Relaxed structures: Pm-3m FeCo(110) on P42/mnm SnO2(100)

4 cells of FeCo(110) on 3 of SnO2(100), with [001] along [01-1]; the film is strained by +2.9% and −1.9% in the plane and −0.6% along its normal. The learned potential PET-MAD placed the film on the substrate, for up to three pairs of terminations. DFT then relaxed up to 6 Å on each side of the interface, with the rest of the substrate held and the rest of the film rigid, and the same atoms of each slab alone.

The interface (24 Co, 24 Fe, 48 O and 24 Sn atoms), relaxed in r2SCAN+rVV10:
120
Lattice="3.2048 4.7519 0 -6.4097 4.7519 0 0 0 43.2" pbc="T T F"
O -0.001 1.725 6.625
O -3.206 6.477 6.625
O -0.001 6.477 6.625
Sn -1.603 2.321 7.659
Sn -4.808 7.073 7.659
Sn -1.603 7.073 7.659
O -3.205 3.425 8.518
O 0 3.425 8.518
O -3.205 8.177 8.518
O -4.809 5.725 9.176
O -1.604 5.725 9.176
O 1.601 5.725 9.176
Sn -0.001 0.005 10.061
Sn -3.206 4.757 10.061
Sn -0.001 4.757 10.061
O -4.809 3.822 10.968
O -1.604 3.822 10.968
O 1.601 3.822 10.968
O 0 1.451 11.52
O -3.205 6.203 11.52
O 0 6.203 11.52
Sn -1.602 2.376 12.433
Sn 1.602 2.376 12.433
Sn -1.602 7.128 12.433
O -3.205 3.299 13.356
O 0 3.3 13.356
O -3.205 8.052 13.356
O -4.807 5.676 13.885
O -1.602 5.676 13.885
O 1.602 5.676 13.885
Sn 0 0 14.809
Sn -3.205 4.752 14.809
Sn 0 4.752 14.809
O -4.807 3.828 15.732
O -1.602 3.828 15.732
O 1.602 3.828 15.732
O 0 1.452 16.261
O -3.205 6.204 16.261
O 0 6.204 16.261
Sn -1.602 2.376 17.185
Sn 1.602 2.376 17.185
Sn -1.602 7.128 17.185
O -3.205 3.299 18.108
O 0 3.3 18.108
O -3.205 8.052 18.108
O -4.807 5.676 18.637
O -1.602 5.676 18.637
O 1.602 5.676 18.637
Sn 0 0 19.561
Sn -3.205 4.752 19.561
Sn 0 4.752 19.561
O -4.806 3.846 20.515
O -1.609 3.854 20.509
O 1.606 3.85 20.505
O 0.005 1.489 20.974
O -3.216 6.232 20.98
O -0.003 6.224 20.997
Sn -1.593 2.38 21.922
Sn 1.599 2.374 21.932
Sn -1.619 7.107 21.925
O 0.012 3.258 22.905
O -3.207 7.974 22.934
O -3.226 3.157 22.965
O -1.656 5.499 23.242
O -4.811 5.58 23.307
O 1.646 5.582 23.26
Sn 0.005 0.015 24.329
Sn -3.219 4.714 24.314
Sn -0.006 4.843 24.25
O -1.414 3.046 25.512
O -1.945 7.18 25.578
O 1.53 2.739 25.831
Fe -0.02 3.914 26.723
Fe -3.333 6.413 26.709
Fe -1.699 1.637 26.761
Fe -4.87 3.933 26.751
Co -2.514 4.042 26.824
Co -0.849 6.258 26.843
Co 2.365 4.168 26.899
Co 0.697 1.465 26.953
Fe -3.285 2.78 28.76
Co -0.885 2.784 28.797
Fe 1.522 2.784 28.824
Co -4.086 5.159 28.787
Fe -1.679 5.154 28.76
Co 0.728 5.154 28.794
Co -2.486 7.53 28.783
Fe -0.08 0.404 28.865
Fe -1.69 1.598 30.788
Co 0.721 1.602 30.807
Fe -4.883 3.967 30.784
Co -2.485 3.969 30.782
Fe -0.084 3.978 30.779
Co 2.322 3.964 30.807
Fe -3.284 6.34 30.778
Co -0.885 6.349 30.78
Fe -0.081 0.406 32.775
Fe -3.286 2.782 32.775
Co -0.882 2.782 32.775
Fe 1.521 2.782 32.775
Co -4.087 5.158 32.775
Fe -1.684 5.158 32.775
Co 0.72 5.158 32.775
Co -2.485 7.534 32.775
Fe -1.684 1.594 34.763
Co 0.72 1.594 34.763
Fe -4.888 3.97 34.763
Co -2.485 3.97 34.763
Fe -0.081 3.97 34.763
Co 2.322 3.97 34.763
Fe -3.286 6.346 34.763
Co -0.882 6.346 34.763
Fe -0.081 0.406 36.751
Fe -3.286 2.782 36.751
Co -0.882 2.782 36.751
Fe 1.521 2.782 36.751
Co -4.087 5.158 36.751
Fe -1.684 5.158 36.751
Co 0.72 5.158 36.751
Co -2.485 7.534 36.751

The strained slab of Pm-3m FeCo(110) alone (24 Co and 24 Fe atoms), relaxed in r2SCAN+rVV10:
48
Lattice="3.2048 4.7519 0 -6.4097 4.7519 0 0 0 23.04" pbc="T T F"
Fe -1.719 1.418 6.548
Fe -4.925 3.792 6.549
Fe -0.118 3.792 6.549
Fe -3.322 6.17 6.548
Co 0.684 1.416 6.635
Co -2.521 3.793 6.635
Co 2.286 3.794 6.635
Co -0.918 6.168 6.635
Fe -0.116 0.227 8.523
Fe -3.321 2.605 8.523
Co -0.917 2.603 8.547
Fe 1.486 2.605 8.523
Co -4.122 4.981 8.547
Fe -1.718 4.979 8.523
Co 0.685 4.981 8.547
Co -2.519 7.354 8.547
Fe -1.72 1.417 10.531
Co 0.683 1.416 10.536
Fe -4.925 3.792 10.531
Co -2.522 3.794 10.536
Fe -0.118 3.792 10.531
Co 2.286 3.794 10.536
Fe -3.323 6.169 10.531
Co -0.919 6.168 10.536
Fe -0.117 0.229 12.514
Fe -3.322 2.605 12.514
Co -0.918 2.604 12.514
Fe 1.485 2.605 12.514
Co -4.123 4.98 12.514
Fe -1.72 4.98 12.514
Co 0.684 4.98 12.514
Co -2.521 7.356 12.514
Fe -1.72 1.416 14.502
Co 0.684 1.417 14.502
Fe -4.924 3.792 14.502
Co -2.521 3.792 14.502
Fe -0.117 3.792 14.502
Co 2.287 3.792 14.502
Fe -3.322 6.168 14.502
Co -0.918 6.168 14.502
Fe -0.117 0.229 16.49
Fe -3.322 2.605 16.49
Co -0.918 2.604 16.49
Fe 1.485 2.605 16.49
Co -4.123 4.98 16.49
Fe -1.72 4.98 16.49
Co 0.684 4.98 16.49
Co -2.521 7.356 16.49
